Relaxed structures: LiSrTiH6

In LiSrTiH6, every Sr atom was replaced by Ca, Ba or Pb. Each began in the structure of LiSrTiH6, and the atoms and the lattice relaxed within its symmetry.

LiSrTiH6 (F-43m), spin-polarized, relaxed in PBE:
{"group": "F-43m", "cell": {"a": 7.671}, "sites": [["H", "24g", 0.0071, 0.25, 0.25], ["Li", "4d", 0.25, 0.25, 0.75], ["Sr", "4b", 0, 0, 0.5], ["Ti", "4c", 0.25, 0.25, 0.25]]}

LiCaTiH6 (F-43m), held on the lattice of LiSrTiH6, spin-polarized, relaxed in PBE:
{"group": "F-43m", "cell": {"a": 7.671}, "sites": [["Ca", "4b", 0, 0, 0.5], ["H", "24g", 0.0071, 0.25, 0.25], ["Li", "4d", 0.25, 0.25, 0.75], ["Ti", "4c", 0.25, 0.25, 0.25]]}
